Relaxed point defects in Sr2ZnWO6 (P21/c)

Each is one defect in a periodic cell, named by the atoms that it adds and removes. Nearby atoms may have rearranged, and its site needn't be the most stable one. Unless it was free, the lattice is the bulk crystal's, which may come from another functional.

W in place of one Zn atom (O48Sr16W9Zn7, charge +2, atomic moments summing to 1.9 μB), relaxed in HSE06:
80
Lattice="0 -11.2128 0 5.6203 -5.6064 -7.9214 5.6327 -5.6064 7.9232" pbc="T T T"
O 5.361 -5.559 -5.955
Sr 5.654 -14.025 -5.904
O 5.373 -11.214 -5.854
Sr 5.632 -8.523 -5.941
O 7.061 -15.578 -4.178
O 7.079 -9.971 -4.163
O 6.837 -7.043 -4.238
O 6.875 -12.652 -4.122
W 5.63 -11.206 -3.958
Zn 2.811 -8.412 -3.962
Zn 2.811 -2.805 -3.962
W 5.643 -16.821 -3.916
O 4.403 -15.384 -3.788
O 4.19 -12.457 -3.771
O 4.394 -9.764 -3.788
O 4.184 -6.824 -3.787
O 5.949 -16.869 -2.078
O 5.884 -11.21 -2.067
Sr 8.51 -16.731 -1.977
Sr 5.637 -13.908 -2
Sr 8.417 -11.161 -2.006
Sr 2.852 -11.147 -2.018
Sr 5.593 -8.384 -1.988
Sr 2.788 -5.559 -2.008
O 8.187 -14.044 -1.88
O 8.164 -8.464 -1.869
O 2.544 -8.447 -1.899
O 2.491 -2.789 -1.878
O 9.93 -20.96 -0.205
O 9.697 -18.228 -0.212
O 4.247 -15.257 -0.245
O 9.872 -15.276 -0.178
O 4.04 -12.564 -0.221
O 9.733 -12.573 -0.173
O 4.242 -9.659 -0.181
O 4.055 -6.965 -0.226
W 2.854 -14.038 -0.014
W 8.43 -14.034 0.012
Zn 5.628 -11.215 0
W 2.825 -8.395 -0.012
W 8.401 -8.391 0.015
Zn 0.001 -5.609 -0.001
Zn 5.628 -5.609 0
W 0.001 -0.002 -0.001
O 7.2 -15.464 0.227
O 7.014 -12.769 0.182
O 1.522 -9.855 0.174
O 7.216 -9.864 0.221
O 1.384 -7.153 0.179
O 7.008 -7.172 0.245
O 1.558 -4.2 0.212
O 1.325 -1.469 0.206
O 8.764 -19.64 1.879
O 3.091 -13.965 1.87
O 8.711 -13.981 1.899
O 3.068 -8.384 1.88
Sr 8.468 -16.871 2.008
Sr 5.662 -14.046 1.988
Sr 2.838 -11.269 2.006
Sr 8.403 -11.283 2.018
Sr 5.618 -8.521 2
Sr 2.745 -5.698 1.978
O 5.372 -11.218 2.067
O 5.306 -5.559 2.079
O 7.071 -15.605 3.787
O 6.861 -12.665 3.789
O 7.065 -9.972 3.772
O 6.853 -7.045 3.789
W 5.612 -5.608 3.917
W 5.625 -11.223 3.958
Zn 2.818 -8.412 3.961
Zn 2.818 -2.805 3.961
O 4.38 -9.777 4.122
O 4.418 -15.385 4.239
O 4.176 -12.458 4.164
O 4.194 -6.851 4.179
Sr 5.623 -13.906 5.941
O 5.881 -11.214 5.854
Sr 5.602 -8.404 5.905
O 5.894 -16.87 5.956

W in place of one Zn atom (O48Sr16W9Zn7, charge +1, atomic moments summing to 2.8 μB), relaxed in HSE06:
80
Lattice="0 -11.2128 0 5.6203 -5.6064 -7.9214 5.6327 -5.6064 7.9232" pbc="T T T"
Sr 5.634 -14.033 -5.901
O 5.334 -11.205 -5.851
Sr 5.644 -8.531 -5.934
O 5.377 -5.566 -5.9
O 7.081 -15.595 -4.159
O 7.094 -9.997 -4.185
O 6.829 -7.073 -4.187
O 6.856 -12.667 -4.15
W 5.63 -11.207 -3.96
Zn 2.811 -8.412 -3.962
Zn 2.811 -2.805 -3.962
W 5.628 -16.819 -3.949
O 4.412 -15.355 -3.771
O 4.176 -12.436 -3.755
O 4.423 -9.742 -3.76
O 4.151 -6.807 -3.789
O 5.916 -16.866 -2.077
O 5.909 -11.231 -2.071
Sr 8.463 -16.731 -1.977
Sr 5.616 -13.921 -1.985
Sr 8.423 -11.151 -2.016
Sr 2.855 -11.128 -2.015
Sr 5.61 -8.336 -1.979
Sr 2.824 -5.519 -1.995
O 8.177 -14.011 -1.881
O 8.15 -8.477 -1.885
O 2.52 -8.439 -1.897
O 2.512 -2.837 -1.89
O 9.903 -20.913 -0.184
O 9.683 -18.205 -0.234
O 9.895 -15.251 -0.207
O 4.258 -15.243 -0.215
O 4.037 -12.554 -0.232
O 9.726 -12.551 -0.165
O 4.246 -9.651 -0.211
O 4.028 -6.955 -0.21
W 2.828 -14.017 -0.002
W 8.439 -14.029 0.01
Zn 5.628 -11.215 0
W 2.816 -8.401 -0.01
W 8.427 -8.412 0.003
Zn 0.001 -5.609 -0.001
Zn 5.628 -5.609 0
W 0.001 -0.002 -0.001
O 7.227 -15.474 0.211
O 7.01 -12.778 0.212
O 1.529 -9.877 0.166
O 7.219 -9.875 0.232
O 1.361 -7.178 0.207
O 6.997 -7.186 0.216
O 1.573 -4.224 0.233
O 1.352 -1.516 0.184
O 8.743 -19.592 1.891
O 3.105 -13.951 1.885
O 8.735 -13.99 1.898
O 3.078 -8.417 1.881
Sr 8.431 -16.911 1.995
Sr 5.645 -14.093 1.979
Sr 2.833 -11.28 2.015
Sr 8.4 -11.301 2.016
Sr 5.64 -8.508 1.985
Sr 2.792 -5.698 1.978
O 5.347 -11.198 2.071
O 5.339 -5.563 2.078
O 7.105 -15.622 3.789
O 6.832 -12.687 3.76
O 7.079 -9.992 3.756
O 6.844 -7.074 3.772
W 5.626 -11.222 3.96
Zn 2.818 -8.412 3.961
W 5.627 -5.61 3.95
Zn 2.818 -2.805 3.961
O 4.426 -15.355 4.188
O 4.161 -12.431 4.185
O 4.4 -9.762 4.15
O 4.174 -6.835 4.16
O 5.878 -16.863 5.901
Sr 5.611 -13.898 5.934
O 5.921 -11.224 5.852
Sr 5.621 -8.396 5.902

W in place of one Zn atom (O48Sr16W9Zn7, atomic moments summing to 1.9 μB), loosely relaxed in HSE06:
80
Lattice="0 -11.2128 0 5.6203 -5.6064 -7.9214 5.6327 -5.6064 7.9232" pbc="T T T"
Sr 5.644 -14.049 -5.9
Sr 5.64 -8.552 -5.918
O 5.392 -5.548 -5.899
O 5.303 -11.197 -5.846
O 6.828 -12.686 -4.172
O 7.113 -10.026 -4.204
O 6.806 -7.095 -4.185
O 7.12 -15.611 -4.133
W 5.624 -16.816 -3.967
W 5.628 -11.212 -3.957
Zn 2.811 -8.412 -3.962
Zn 2.811 -2.805 -3.962
O 4.431 -15.33 -3.783
O 4.118 -6.791 -3.794
O 4.157 -12.414 -3.736
O 4.456 -9.725 -3.732
O 5.899 -16.866 -2.071
O 5.937 -11.25 -2.073
Sr 8.433 -16.698 -1.97
Sr 5.621 -13.928 -1.976
Sr 8.432 -11.152 -2.032
Sr 2.847 -11.095 -2.018
Sr 5.592 -8.291 -1.966
Sr 2.849 -5.53 -1.977
O 8.166 -13.986 -1.892
O 8.142 -8.506 -1.887
O 2.512 -8.408 -1.915
O 2.499 -2.86 -1.886
O 9.679 -18.203 -0.257
O 4.025 -12.543 -0.252
O 9.916 -20.91 -0.182
O 4.262 -15.23 -0.203
O 9.906 -15.246 -0.218
O 4.259 -9.645 -0.223
O 4.029 -6.942 -0.197
O 9.715 -12.544 -0.143
W 2.822 -14.011 0.001
W 8.45 -14.015 0.009
Zn 5.628 -11.215 0
W 2.805 -8.415 -0.009
W 8.432 -8.419 -0.001
Zn 0.001 -5.609 -0.001
Zn 5.627 -5.609 0
W 0.001 -0.002 -0.001
O 1.538 -9.887 0.144
O 7.227 -15.485 0.197
O 6.997 -12.784 0.225
O 1.348 -7.183 0.218
O 6.994 -7.199 0.204
O 1.339 -1.518 0.182
O 7.231 -9.886 0.253
O 1.576 -4.226 0.258
O 8.757 -19.569 1.886
O 8.742 -14.02 1.914
O 3.113 -13.923 1.888
O 3.089 -8.443 1.894
Sr 8.407 -16.9 1.979
Sr 5.661 -14.138 1.968
Sr 2.824 -11.276 2.031
Sr 8.408 -11.332 2.02
Sr 5.632 -8.5 1.976
Sr 2.822 -5.735 1.969
O 5.319 -11.179 2.073
O 5.357 -5.562 2.071
O 6.8 -12.703 3.732
O 7.098 -10.015 3.737
O 7.137 -15.637 3.793
O 6.825 -7.098 3.783
W 5.627 -11.217 3.957
Zn 2.818 -8.412 3.961
W 5.631 -5.613 3.967
Zn 2.817 -2.806 3.961
O 4.135 -6.818 4.134
O 4.45 -15.334 4.186
O 4.142 -12.403 4.204
O 4.427 -9.744 4.173
O 5.952 -11.232 5.846
O 5.864 -16.879 5.9
Sr 5.616 -13.877 5.919
Sr 5.614 -8.38 5.9

W in place of one Zn atom (O48Sr16W9Zn7, charge -1, atomic moments summing to 1 μB), relaxed in HSE06:
80
Lattice="0 -11.2128 0 5.6203 -5.6064 -7.9214 5.6327 -5.6064 7.9232" pbc="T T T"
Sr 5.64 -14.037 -5.913
Sr 5.642 -8.558 -5.938
O 5.407 -5.55 -5.91
O 5.292 -11.195 -5.84
O 6.825 -12.691 -4.181
O 7.122 -10.032 -4.214
O 6.798 -7.099 -4.189
O 7.126 -15.612 -4.131
W 5.634 -11.212 -3.955
Zn 2.811 -8.412 -3.961
W 5.619 -5.601 -3.979
Zn 2.811 -2.806 -3.962
O 4.432 -15.323 -3.794
O 4.106 -6.787 -3.795
O 4.159 -12.413 -3.73
O 4.47 -9.719 -3.72
O 5.889 -16.861 -2.076
O 5.953 -11.258 -2.077
Sr 8.439 -11.158 -2.01
Sr 2.852 -11.098 -2.015
Sr 2.859 -5.526 -1.951
Sr 8.421 -16.697 -1.948
O 8.171 -13.978 -1.891
Sr 5.621 -13.94 -1.948
O 8.145 -8.514 -1.892
O 2.511 -8.401 -1.918
Sr 5.594 -8.275 -1.945
O 2.497 -2.859 -1.889
O 9.687 -18.189 -0.261
O 4.046 -12.537 -0.271
O 9.901 -20.926 -0.177
O 9.905 -15.265 -0.224
O 4.263 -15.234 -0.194
O 4.266 -9.648 -0.25
O 4.033 -6.945 -0.185
O 9.728 -12.556 -0.131
W 2.806 -13.995 0.005
W 8.465 -13.999 0.009
Zn 5.628 -11.215 0
W 2.791 -8.431 -0.009
W 8.449 -8.434 -0.004
Zn 0.001 -5.609 -0.001
Zn 5.628 -5.609 0
W 0.001 -0.002 -0.001
O 1.527 -9.873 0.131
O 7.222 -15.484 0.185
O 1.351 -7.164 0.225
O 6.991 -7.195 0.194
O 1.354 -1.503 0.178
O 6.989 -12.781 0.25
O 7.209 -9.892 0.271
O 1.569 -4.24 0.261
O 8.758 -19.57 1.89
Sr 5.662 -14.154 1.945
O 8.743 -14.028 1.919
O 3.11 -13.915 1.893
O 3.084 -8.451 1.892
Sr 5.634 -8.489 1.948
Sr 2.834 -5.733 1.949
Sr 8.396 -16.904 1.951
Sr 2.816 -11.272 2.011
Sr 8.403 -11.332 2.016
O 5.302 -11.17 2.078
O 5.367 -5.568 2.077
O 6.785 -12.71 3.721
O 7.096 -10.015 3.73
O 7.149 -15.643 3.795
O 6.823 -7.106 3.795
W 5.621 -11.217 3.956
Zn 2.818 -8.412 3.961
W 5.636 -5.615 3.979
Zn 2.818 -2.806 3.961
O 4.129 -6.817 4.132
O 4.457 -15.33 4.189
O 4.133 -12.397 4.214
O 4.43 -9.738 4.182
O 5.964 -11.233 5.841
O 5.849 -16.879 5.91
Sr 5.612 -13.871 5.938
Sr 5.616 -8.392 5.913

W in place of one Zn atom (O48Sr16W9Zn7, charge -2), relaxed in HSE06:
80
Lattice="0 -11.2128 0 5.6203 -5.6064 -7.9214 5.6327 -5.6064 7.9232" pbc="T T T"
Sr 5.614 -14.049 -5.916
Sr 5.656 -8.552 -5.928
O 5.441 -5.573 -5.913
O 5.264 -11.182 -5.838
O 6.809 -12.704 -4.206
O 7.129 -10.053 -4.228
O 7.142 -15.624 -4.131
O 6.8 -7.124 -4.149
W 5.617 -16.811 -4.004
W 5.633 -11.215 -3.957
Zn 2.811 -8.412 -3.961
Zn 2.811 -2.806 -3.962
O 4.437 -15.298 -3.803
O 4.092 -6.771 -3.815
O 4.149 -12.397 -3.721
O 4.491 -9.707 -3.697
O 5.866 -16.843 -2.071
O 5.97 -11.282 -2.081
Sr 2.851 -11.087 -2.013
Sr 8.445 -11.146 -2.012
Sr 8.391 -16.7 -1.942
Sr 5.6 -13.957 -1.939
O 8.155 -13.962 -1.892
O 8.151 -8.539 -1.908
O 2.495 -8.394 -1.923
Sr 5.615 -8.24 -1.94
Sr 2.89 -5.503 -1.949
O 2.518 -2.893 -1.906
O 9.691 -18.19 -0.27
O 4.037 -12.526 -0.271
O 4.27 -9.644 -0.274
O 9.915 -15.255 -0.245
O 4.27 -15.231 -0.167
O 4.018 -6.942 -0.186
O 9.906 -20.926 -0.138
O 9.731 -12.545 -0.121
W 2.788 -13.981 0.009
W 8.471 -13.99 0.008
Zn 5.627 -11.215 0
W 2.784 -8.438 -0.008
W 8.468 -8.448 -0.007
Zn 0.001 -5.608 -0.001
Zn 5.627 -5.609 0
W 0.001 -0.001 0
O 1.525 -9.884 0.121
O 1.349 -1.504 0.137
O 7.238 -15.487 0.185
O 1.339 -7.174 0.246
O 6.985 -7.197 0.167
O 6.984 -12.784 0.275
O 7.218 -9.902 0.272
O 1.564 -4.238 0.271
O 8.738 -19.536 1.907
Sr 5.641 -14.189 1.94
O 8.76 -14.034 1.923
O 3.105 -13.89 1.909
O 3.101 -8.466 1.893
Sr 5.657 -8.471 1.94
Sr 2.864 -5.729 1.942
Sr 8.364 -16.927 1.95
Sr 2.809 -11.284 2.013
Sr 8.404 -11.343 2.013
O 5.284 -11.147 2.082
O 5.388 -5.586 2.071
O 6.764 -12.721 3.697
O 7.107 -10.033 3.721
O 7.164 -15.658 3.816
O 6.818 -7.132 3.804
W 5.622 -11.214 3.958
Zn 2.818 -8.412 3.961
W 5.639 -5.619 4.003
Zn 2.818 -2.806 3.961
O 4.113 -6.804 4.131
O 4.456 -15.305 4.15
O 4.127 -12.376 4.229
O 4.446 -9.724 4.206
O 5.992 -11.246 5.839
O 5.813 -16.856 5.913
Sr 5.6 -13.875 5.929
Sr 5.641 -8.38 5.916

One Sr vacancy (O48Sr15W8Zn8), loosely relaxed in r2SCAN:
79
Lattice="0 -11.2128 0 5.6203 -5.6064 -7.9214 5.6327 -5.6064 7.9232" pbc="T T T"
Sr 5.704 -14.095 -6.039
Sr 5.69 -8.587 -6.04
O 5.408 -11.263 -5.863
O 5.316 -5.616 -5.766
O 7.155 -15.66 -4.219
O 6.816 -12.788 -4.119
O 7.166 -10.095 -4.146
W 5.651 -11.26 -3.966
O 6.501 -7.313 -4.041
W 5.801 -16.849 -3.931
O 4.164 -12.479 -3.756
O 4.467 -9.744 -3.8
O 4.301 -15.354 -3.689
O 3.843 -5.565 -3.565
O 6.041 -16.777 -2.065
O 5.921 -11.255 -2.058
Sr 8.489 -11.132 -1.976
O 2.645 -8.509 -1.978
Sr 8.615 -16.725 -1.928
Sr 5.607 -13.926 -1.897
Sr 2.825 -11.2 -1.946
Sr 5.676 -8.493 -1.852
O 8.212 -8.402 -1.922
O 2.51 -2.694 -1.889
O 8.162 -14.1 -1.834
O 9.907 -20.895 -0.226
O 9.734 -18.2 -0.154
O 4.075 -12.6 -0.171
O 9.685 -12.562 -0.204
O 4.219 -9.754 -0.169
O 4.186 -7.09 -0.162
O 9.905 -15.258 -0.1
O 4.287 -15.238 -0.121
W 2.842 -8.379 -0.086
Zn 0.083 -5.624 -0.055
W 8.478 -19.63 -0.001
Zn 5.635 -11.251 0.01
Zn 5.61 -5.61 -0.032
W 2.803 -2.872 -0.045
Zn 0.032 -0.036 -0.017
W 8.449 -14.009 0.057
O 1.545 -9.845 0.127
O 7.196 -9.847 0.122
O 1.386 -7.184 0.126
O 6.991 -12.786 0.225
O 7.046 -7.162 0.211
O 1.532 -4.237 0.198
O 1.38 -1.543 0.236
O 7.231 -15.449 0.344
Sr 2.93 -11.272 1.813
O 8.757 -19.676 1.892
O 3.009 -13.997 1.916
Sr 5.583 -8.506 1.947
O 3.025 -8.397 1.852
Sr 2.796 -5.708 1.89
Sr 8.463 -16.969 1.984
Sr 5.558 -14.076 1.972
O 8.802 -13.843 1.994
O 5.399 -11.19 2.039
Sr 8.369 -11.241 1.982
O 5.296 -5.583 2.05
O 7.127 -15.663 3.713
O 6.989 -9.923 3.716
O 6.828 -7.1 3.677
O 6.797 -12.712 3.788
Zn 2.884 -14.057 3.942
Zn 8.347 -14.133 3.934
Zn 2.852 -8.394 3.943
W 5.622 -5.631 3.933
O 4.056 -12.374 4.037
W 5.646 -11.209 3.969
Zn 8.341 -8.416 3.994
O 4.374 -9.714 4.119
O 4.122 -6.807 4.142
O 4.487 -15.318 4.192
O 5.921 -16.931 5.824
O 5.695 -11.244 5.842
Sr 5.614 -8.382 5.936
Sr 5.697 -13.92 5.956

One Sr vacancy (O48Sr15W8Zn8, charge +2), loosely relaxed in r2SCAN:
79
Lattice="0 -11.2128 0 5.6203 -5.6064 -7.9214 5.6327 -5.6064 7.9232" pbc="T T T"
Sr 5.715 -14.06 -6.04
O 5.787 -16.981 -5.905
O 5.499 -11.561 -5.927
Sr 5.601 -8.33 -5.925
O 7.036 -9.994 -4.376
O 4.319 -9.748 -4.282
O 4.503 -15.296 -4.244
O 7.25 -15.65 -4.065
W 5.566 -11.177 -4.055
Zn 8.253 -13.942 -3.981
Zn 8.337 -8.479 -3.954
O 4.209 -6.836 -4.018
W 5.61 -5.6 -3.972
O 6.767 -12.661 -3.799
O 6.857 -7.092 -3.783
O 4.084 -12.38 -3.724
O 2.367 -4.66 -2.375
O 5.692 -10.807 -2.189
O 5.654 -16.595 -2.105
Sr 5.473 -8.301 -2.05
Sr 5.48 -14.051 -2.042
Sr 8.319 -11.287 -2.028
Sr 2.697 -11.173 -1.979
O 2.881 -8.64 -1.982
O 2.705 -3.269 -2.042
Sr 8.238 -16.811 -1.932
O 8.481 -14.184 -1.888
O 8.458 -8.746 -1.932
O 4.024 -12.716 -0.456
O 6.971 -7.166 -0.25
O 1.408 -1.525 -0.257
O 9.68 -18.227 -0.248
O 6.862 -12.727 -0.199
Zn 5.572 -11.172 -0.24
O 1.365 -7.143 -0.178
O 9.626 -12.547 -0.055
W 2.773 -8.375 -0.124
W 8.392 -8.431 -0.055
O 4.152 -7.108 -0.083
Zn 5.514 -5.597 -0.107
Zn 11.22 -16.797 -0.017
W 8.348 -13.985 0.018
Zn 11.217 -11.23 0.006
O 1.453 -9.809 -0.032
O 7.092 -15.432 0.128
O 4.156 -9.812 0.094
W 2.771 -2.831 0.121
O 9.847 -20.883 0.203
O 4.151 -15.314 0.203
O 7.136 -9.866 0.171
O 9.764 -15.225 0.285
O 1.414 -4.124 0.26
Sr 5.595 -8.297 1.73
O 8.314 -19.398 1.87
Sr 8.457 -16.814 1.927
O 8.179 -13.698 1.92
O 2.882 -13.631 1.899
Sr 2.746 -11.08 1.877
O 2.761 -8.345 1.857
Sr 2.802 -5.721 1.871
Sr 5.671 -14.239 1.953
Sr 8.566 -11.133 1.959
O 5.584 -5.773 2.005
O 5.5 -10.644 2.577
Zn 8.497 -19.495 3.828
O 7.036 -15.669 3.846
O 4.321 -15.414 3.78
Zn 8.451 -14 3.929
W 5.573 -5.679 3.913
O 4.111 -6.977 3.981
O 4.061 -12.344 4.096
O 6.777 -7.154 4.073
O 6.701 -12.864 4.186
W 5.629 -11.436 4.197
O 7.334 -10.144 4.266
O 5.224 -10.699 5.808
O 5.475 -5.532 5.833
Sr 5.528 -14.263 6.059
Sr 5.528 -8.241 6.053

One Sr vacancy (O48Sr15W8Zn8, charge +4), loosely relaxed in r2SCAN:
79
Lattice="0 -11.2128 0 5.6203 -5.6064 -7.9214 5.6327 -5.6064 7.9232" pbc="T T T"
Sr 5.659 -14.004 -6.086
O 5.329 -11.41 -5.854
Sr 5.571 -8.512 -5.933
O 5.643 -5.847 -5.82
O 7.123 -10.103 -4.288
O 7.315 -15.742 -4.151
O 4.362 -15.326 -4.085
O 6.769 -12.801 -4.05
Zn 2.841 -13.861 -3.967
W 5.635 -11.255 -3.977
W 5.885 -16.867 -3.948
O 4.448 -9.723 -3.894
Zn 8.401 -8.583 -3.937
O 3.908 -5.522 -3.851
O 6.595 -7.318 -3.813
O 4.133 -12.451 -3.623
O 5.871 -16.586 -2.099
O 5.923 -11.14 -2.089
O 2.191 -4.89 -2.084
Sr 5.595 -13.979 -1.952
Sr 8.451 -11.234 -1.975
O 2.721 -8.504 -1.977
O 2.447 -3.454 -2.001
O 8.26 -14.086 -1.865
Sr 2.756 -11.138 -1.949
O 8.33 -8.664 -1.916
Sr 8.408 -16.732 -1.757
Sr 5.634 -8.578 -1.834
O 4.07 -12.747 -0.41
O 9.839 -18.298 -0.265
O 1.477 -1.529 -0.173
O 7.132 -18.261 -0.089
O 9.843 -15.335 -0.068
O 9.729 -12.612 -0.116
Zn 5.614 -11.251 -0.094
O 4.14 -9.845 -0.1
W 2.819 -8.339 -0.109
O 4.259 -7.165 -0.119
Zn 5.558 -5.615 -0.082
W 8.43 -14.014 0.029
Zn 0.029 -11.235 -0.004
W 8.447 -8.419 -0.021
O 9.807 -20.98 0.078
O 7.013 -12.721 0.132
O 1.44 -9.745 0.053
O 1.46 -7.073 0.057
Zn 0.071 -5.582 0.061
O 7.154 -15.407 0.248
O 4.197 -15.317 0.177
O 7.074 -9.752 0.192
W 2.813 -2.851 0.199
O 1.483 -4.136 0.448
Sr 2.823 -11.063 1.691
Sr 8.525 -11.249 1.785
O 8.489 -19.499 1.923
O 2.965 -8.416 1.862
Sr 5.569 -8.385 1.862
Sr 2.878 -5.77 1.921
Sr 8.424 -16.88 1.965
Sr 5.719 -14.165 1.953
O 8.635 -13.864 1.981
O 2.972 -13.617 1.985
O 5.545 -5.804 2.034
O 5.499 -11.231 2.157
O 7.092 -15.651 3.776
O 4.434 -15.344 3.859
Zn 2.823 -8.387 3.927
W 5.599 -5.657 3.922
Zn 8.373 -14.127 3.958
O 6.906 -12.56 3.958
W 5.508 -11.355 3.976
O 6.804 -7.18 4.01
O 4.637 -9.709 4.148
O 4.098 -6.826 4.089
O 4.166 -12.445 4.421
O 6.355 -10.644 5.735
O 5.676 -16.727 5.833
Sr 5.627 -14.163 6.004
Sr 5.526 -8.221 6.013

One Sr vacancy (O48Sr15W8Zn8, charge +3, atomic moments summing to 0.9 μB), loosely relaxed in r2SCAN:
79
Lattice="0 -11.2128 0 5.6203 -5.6064 -7.9214 5.6327 -5.6064 7.9232" pbc="T T T"
Zn 5.651 -11.212 -7.776
Sr 5.564 -14.04 -5.915
Sr 5.5 -8.439 -5.9
O 5.617 -5.876 -5.911
O 5.288 -11.425 -5.816
O 6.827 -9.841 -4.27
O 4.137 -4.354 -4.239
O 6.87 -15.449 -4.125
Zn 8.294 -13.949 -3.995
O 6.975 -12.502 -3.962
W 5.537 -11.236 -3.938
O 4.111 -9.975 -3.902
Zn 8.256 -8.497 -3.914
Zn 2.822 -8.426 -3.904
O 4.374 -7.13 -3.922
W 5.502 -5.637 -3.946
O 7.05 -18.1 -3.825
O 4.29 -12.681 -3.612
O 5.574 -16.648 -2.089
O 5.803 -10.999 -2.071
O 8.424 -14.24 -2.021
Sr 5.62 -14.071 -1.979
Sr 8.395 -11.23 -2.02
Sr 5.53 -8.404 -2.001
O 2.29 -4.955 -2.006
O 2.475 -3.586 -1.997
Sr 8.151 -16.866 -1.864
Sr 2.77 -11.145 -1.926
O 8.374 -8.683 -1.906
O 2.608 -8.471 -1.873
O 4.071 -12.769 -0.469
O 1.467 -1.575 -0.256
O 9.68 -18.214 -0.232
O 9.692 -12.607 -0.215
O 6.937 -7.177 -0.181
O 9.922 -15.326 -0.12
W 8.458 -14.081 -0.081
O 7.016 -12.787 -0.072
Zn 5.586 -11.227 -0.099
O 4.164 -9.754 -0.066
Zn 5.484 -5.623 -0.068
W 2.771 -8.382 -0.02
W 8.403 -8.417 -0.001
O 4.091 -7.062 0
O 7.142 -15.468 0.058
O 1.461 -9.815 0.136
O 9.839 -20.885 0.163
O 4.193 -15.296 0.219
O 1.337 -7.16 0.225
W 2.83 -14.017 0.27
O 7.143 -9.857 0.275
O 1.515 -4.122 0.526
O 8.559 -14.011 1.816
Sr 8.665 -11.311 1.76
Sr 5.575 -8.28 1.756
O 8.396 -19.334 1.905
Sr 5.755 -14.193 1.883
Sr 8.375 -16.793 2.008
O 3.045 -13.545 2.004
Sr 2.556 -11.065 1.983
O 2.996 -8.491 1.984
Sr 2.82 -5.738 2.014
O 5.187 -11.397 2.081
O 5.67 -5.729 2.059
O 7.157 -12.449 3.662
W 5.831 -11.267 3.752
O 6.31 -9.527 3.778
O 4.2 -4.221 3.803
Zn 8.432 -19.575 3.869
O 6.879 -15.335 3.858
W 5.607 -16.775 3.97
O 4.294 -6.964 4.063
O 7.044 -18.054 4.177
O 4.486 -11.92 4.729
O 5.553 -16.599 5.875
O 6.589 -10.893 5.956
Sr 5.563 -8.239 5.957
Sr 5.576 -14.067 6.1
Zn 5.642 -5.621 7.908

One Sr vacancy (O48Sr15W8Zn8, charge +4), loosely relaxed in HSE06:
79
Lattice="0 -11.2128 0 5.6203 -5.6064 -7.9214 5.6327 -5.6064 7.9232" pbc="T T T"
Sr 5.653 -13.994 -6.091
Sr 5.575 -8.521 -5.936
O 5.309 -11.395 -5.84
O 5.641 -5.839 -5.817
O 7.128 -10.125 -4.284
O 7.347 -15.779 -4.147
O 4.442 -15.286 -4.058
O 6.739 -12.812 -4.058
W 5.9 -16.867 -3.955
Zn 2.845 -13.845 -3.961
W 5.631 -11.255 -3.973
O 4.475 -9.71 -3.881
Zn 8.397 -8.593 -3.929
O 3.936 -5.438 -3.884
O 6.573 -7.33 -3.834
O 4.12 -12.416 -3.614
O 5.873 -16.618 -2.111
O 5.933 -11.142 -2.094
O 2.167 -4.867 -2.094
Sr 8.448 -11.233 -1.971
O 2.711 -8.507 -1.965
O 2.412 -3.467 -2.017
O 8.256 -14.1 -1.862
Sr 5.598 -13.98 -1.948
Sr 2.748 -11.135 -1.944
O 8.312 -8.66 -1.899
Sr 5.641 -8.58 -1.832
Sr 8.39 -16.746 -1.738
O 4.051 -12.746 -0.429
O 9.817 -18.304 -0.255
O 1.475 -1.542 -0.178
O 7.126 -18.278 -0.061
O 9.841 -15.33 -0.076
O 9.715 -12.616 -0.123
Zn 5.611 -11.257 -0.099
O 4.135 -9.836 -0.091
W 2.813 -8.34 -0.109
O 4.24 -7.164 -0.117
Zn 5.548 -5.614 -0.085
W 8.43 -14.021 0.024
W 8.441 -8.427 -0.008
Zn 0.026 -0.025 -0.008
O 9.805 -20.976 0.072
O 4.201 -15.296 0.15
O 7.012 -12.741 0.133
O 1.453 -9.754 0.06
O 1.449 -7.089 0.062
Zn 0.068 -5.582 0.075
O 7.166 -15.415 0.248
O 7.084 -9.763 0.206
W 2.81 -2.847 0.199
O 1.502 -4.14 0.459
Sr 2.828 -11.067 1.681
Sr 8.529 -11.258 1.768
O 8.505 -19.519 1.928
O 2.966 -8.424 1.856
Sr 5.56 -8.38 1.857
Sr 2.874 -5.771 1.918
Sr 8.411 -16.892 1.968
Sr 5.726 -14.175 1.954
O 8.646 -13.87 1.968
O 2.995 -13.617 1.97
O 5.514 -5.784 2.04
O 5.484 -11.248 2.163
O 7.093 -15.667 3.771
O 4.455 -15.324 3.879
Zn 2.815 -8.383 3.926
W 5.595 -5.653 3.924
Zn 8.373 -14.143 3.956
O 6.909 -12.554 3.96
W 5.522 -11.35 3.974
O 6.78 -7.172 3.986
O 4.687 -9.695 4.129
O 4.088 -6.805 4.09
O 4.179 -12.413 4.45
O 6.387 -10.636 5.723
O 5.681 -16.729 5.827
Sr 5.624 -14.171 6.013
Sr 5.525 -8.224 6.005
